Relaxed surfaces of ZrCuSn2 (P4/nmm)

Miller indices refer to the conventional cell with roughly a = 4.1 Å, c = 9.2 Å. A slab's termination, or an adsorbate's site, needn't be the most stable one. Unless it was free, the lattice is the bulk crystal's, which may come from another functional.

A (112) slab (8 Cu, 16 Sn and 8 Zr atoms), relaxed in RPBE:
32
Lattice="5.9771 0 0 0 11.1193 0 0 0 23.3052" pbc="T T F"
Sn 0 10.135 7.416
Sn 1.502 2.437 7.653
Sn 4.475 2.437 7.653
Sn 0 5.759 7.845
Cu 1.644 7.924 7.921
Cu 4.333 7.924 7.921
Zr 2.989 10.518 8.041
Zr 2.989 5.347 8.146
Sn 2.989 8.491 10.169
Sn 1.487 0.804 10.322
Sn 4.491 0.804 10.322
Cu 1.345 6.303 10.265
Cu 4.632 6.303 10.265
Zr 0 3.634 10.42
Zr 0 9.015 10.378
Sn 2.989 4.126 10.77
Sn 0 6.867 12.536
Zr 2.989 1.978 12.927
Zr 2.989 7.359 12.885
Cu 1.644 4.691 13.041
Cu 4.333 4.691 13.041
Sn 1.502 10.189 12.983
Sn 4.475 10.189 12.983
Sn 0 2.502 13.137
Zr 0 5.647 15.159
Zr 0 0.475 15.264
Cu 1.344 3.069 15.385
Cu 4.633 3.069 15.385
Sn 2.989 5.235 15.46
Sn 1.486 8.556 15.652
Sn 4.491 8.556 15.652
Sn 2.989 0.858 15.889

A (112) slab with H added as an adsorbate (16 Cu, 1 H, 32 Sn and 16 Zr atoms), relaxed in RPBE with the first 32 atoms held:
65
Lattice="-11.9542 0 0 -5.9771 -11.1193 0 0 0 23.3052" pbc="T T F"
Sn -11.954 -0.984 6.166
Sn -5.977 -0.984 6.166
Sn -16.429 -8.682 6.403
Sn -13.457 -8.682 6.403
Sn -10.452 -8.682 6.403
Sn -7.479 -8.682 6.403
Sn -11.954 -5.361 6.595
Sn -5.977 -5.361 6.595
Cu -13.599 -3.195 6.671
Cu -10.31 -3.195 6.671
Cu -7.621 -3.195 6.671
Cu -4.333 -3.195 6.671
Zr -8.966 -0.601 6.791
Zr -2.989 -0.601 6.791
Zr -14.943 -5.773 6.896
Zr -8.966 -5.773 6.896
Sn -8.966 -2.628 8.919
Sn -2.989 -2.628 8.919
Cu -13.299 -4.817 9.015
Cu -10.61 -4.817 9.015
Cu -7.322 -4.817 9.015
Cu -4.632 -4.817 9.015
Sn -16.445 -10.316 9.072
Sn -13.441 -10.316 9.072
Sn -10.468 -10.316 9.072
Sn -7.464 -10.316 9.072
Zr -11.954 -2.104 9.128
Zr -5.977 -2.104 9.128
Zr -11.954 -7.486 9.17
Zr -5.977 -7.486 9.17
Sn -14.943 -6.993 9.52
Sn -8.966 -6.993 9.52
Sn -11.954 -4.264 11.282
Sn -5.977 -4.27 11.26
Zr -14.947 -9.138 11.699
Zr -8.961 -9.138 11.699
Zr -8.956 -3.76 11.655
Zr -2.998 -3.76 11.655
Sn -10.452 -0.937 11.742
Sn -7.481 -0.935 11.729
Sn -4.474 -0.935 11.729
Sn -1.502 -0.937 11.742
Sn -5.977 -8.657 11.849
Cu -7.6 -6.453 11.814
Cu -4.354 -6.453 11.814
Cu -13.614 -6.423 11.799
Cu -10.295 -6.423 11.799
Sn -11.954 -8.599 11.899
Zr -11.954 -5.475 13.909
Zr -5.977 -5.334 13.909
Zr -5.977 -10.65 14.045
Zr -11.954 -10.649 14.006
Cu -13.308 -8.054 14.15
Cu -10.601 -8.054 14.15
Cu -7.349 -8.065 14.12
Cu -4.606 -8.065 14.12
Sn -14.964 -5.897 14.217
Sn -8.945 -5.897 14.217
Sn -10.471 -2.573 14.407
Sn -1.483 -2.573 14.407
Sn -7.466 -2.544 14.409
Sn -4.488 -2.544 14.409
Sn -14.919 -10.31 14.633
Sn -8.989 -10.31 14.633
H -5.977 -8.739 14.992

A (112) slab with H added as an adsorbate (16 Cu, 1 H, 32 Sn and 16 Zr atoms), relaxed in RPBE with the first 32 atoms held:
65
Lattice="-11.9542 0 0 -5.9771 -11.1193 0 0 0 23.3052" pbc="T T F"
Sn -11.954 -0.984 6.166
Sn -5.977 -0.984 6.166
Sn -16.429 -8.682 6.403
Sn -13.457 -8.682 6.403
Sn -10.452 -8.682 6.403
Sn -7.479 -8.682 6.403
Sn -11.954 -5.361 6.595
Sn -5.977 -5.361 6.595
Cu -13.599 -3.195 6.671
Cu -10.31 -3.195 6.671
Cu -7.621 -3.195 6.671
Cu -4.333 -3.195 6.671
Zr -8.966 -0.601 6.791
Zr -2.989 -0.601 6.791
Zr -14.943 -5.773 6.896
Zr -8.966 -5.773 6.896
Sn -8.966 -2.628 8.919
Sn -2.989 -2.628 8.919
Cu -13.299 -4.817 9.015
Cu -10.61 -4.817 9.015
Cu -7.322 -4.817 9.015
Cu -4.632 -4.817 9.015
Sn -16.445 -10.316 9.072
Sn -13.441 -10.316 9.072
Sn -10.468 -10.316 9.072
Sn -7.464 -10.316 9.072
Zr -11.954 -2.104 9.128
Zr -5.977 -2.104 9.128
Zr -11.954 -7.486 9.17
Zr -5.977 -7.486 9.17
Sn -14.943 -6.993 9.52
Sn -8.966 -6.993 9.52
Sn -5.977 -4.275 11.277
Sn -11.954 -4.243 11.276
Zr -8.957 -3.749 11.639
Zr -2.997 -3.749 11.639
Zr -14.958 -9.132 11.713
Zr -8.951 -9.132 11.713
Sn -10.45 -0.936 11.734
Sn -7.475 -0.93 11.739
Sn -4.479 -0.93 11.739
Sn -1.504 -0.936 11.734
Cu -13.598 -6.411 11.784
Cu -10.31 -6.411 11.784
Cu -7.608 -6.447 11.804
Cu -4.346 -6.447 11.804
Sn -5.977 -8.656 11.871
Sn -11.954 -8.594 11.905
Zr -11.954 -5.433 13.905
Zr -5.977 -5.426 13.941
Zr -5.977 -10.71 14.024
Zr -11.954 -10.64 14.022
Cu -13.309 -8.025 14.146
Cu -10.599 -8.025 14.146
Cu -7.367 -8.024 14.103
Cu -4.587 -8.024 14.103
Sn -14.93 -5.834 14.187
Sn -8.978 -5.834 14.187
Sn -10.468 -2.552 14.403
Sn -7.46 -2.552 14.42
Sn -4.494 -2.552 14.42
Sn -1.487 -2.552 14.403
Sn -14.941 -10.254 14.654
Sn -8.968 -10.254 14.654
H -5.977 -7.356 14.917

A (112) slab with H added as an adsorbate (16 Cu, 1 H, 32 Sn and 16 Zr atoms), relaxed in RPBE with the first 32 atoms held:
65
Lattice="-11.9542 0 0 -5.9771 -11.1193 0 0 0 23.3052" pbc="T T F"
Sn -11.954 -0.984 6.166
Sn -5.977 -0.984 6.166
Sn -16.429 -8.682 6.403
Sn -13.457 -8.682 6.403
Sn -10.452 -8.682 6.403
Sn -7.479 -8.682 6.403
Sn -11.954 -5.361 6.595
Sn -5.977 -5.361 6.595
Cu -13.599 -3.195 6.671
Cu -10.31 -3.195 6.671
Cu -7.621 -3.195 6.671
Cu -4.333 -3.195 6.671
Zr -8.966 -0.601 6.791
Zr -2.989 -0.601 6.791
Zr -14.943 -5.773 6.896
Zr -8.966 -5.773 6.896
Sn -8.966 -2.628 8.919
Sn -2.989 -2.628 8.919
Cu -13.299 -4.817 9.015
Cu -10.61 -4.817 9.015
Cu -7.322 -4.817 9.015
Cu -4.632 -4.817 9.015
Sn -16.445 -10.316 9.072
Sn -13.441 -10.316 9.072
Sn -10.468 -10.316 9.072
Sn -7.464 -10.316 9.072
Zr -11.954 -2.104 9.128
Zr -5.977 -2.104 9.128
Zr -11.954 -7.486 9.17
Zr -5.977 -7.486 9.17
Sn -14.943 -6.993 9.52
Sn -8.966 -6.993 9.52
Sn -11.968 -4.253 11.285
Sn -5.994 -4.27 11.289
Zr -8.98 -3.746 11.648
Sn -4.496 -0.868 11.639
Zr -14.94 -9.131 11.681
Zr -8.962 -9.129 11.679
Zr -3.027 -3.76 11.695
Sn -10.474 -0.909 11.689
Cu -13.58 -6.432 11.766
Cu -10.303 -6.425 11.793
Cu -7.624 -6.419 11.803
Cu -4.34 -6.432 11.775
Sn -1.529 -0.982 11.84
Sn -7.493 -0.935 11.763
Sn -11.944 -8.614 11.899
Sn -5.976 -8.617 11.892
Zr -11.926 -5.485 13.905
Zr -11.91 -10.665 14.034
Zr -5.949 -10.639 14.025
Zr -5.919 -5.395 13.988
Cu -10.579 -8.06 14.139
Cu -7.289 -8.025 14.147
Cu -4.635 -8.042 14.141
Cu -13.249 -8.082 14.163
Sn -14.895 -5.948 14.164
Sn -8.94 -5.888 14.211
Sn -10.506 -2.504 14.326
Sn -4.492 -2.457 14.303
Sn -7.528 -2.557 14.399
Sn -14.922 -10.252 14.645
Sn -1.5 -2.65 14.568
Sn -8.918 -10.227 14.661
H -5.139 -4.175 15.366
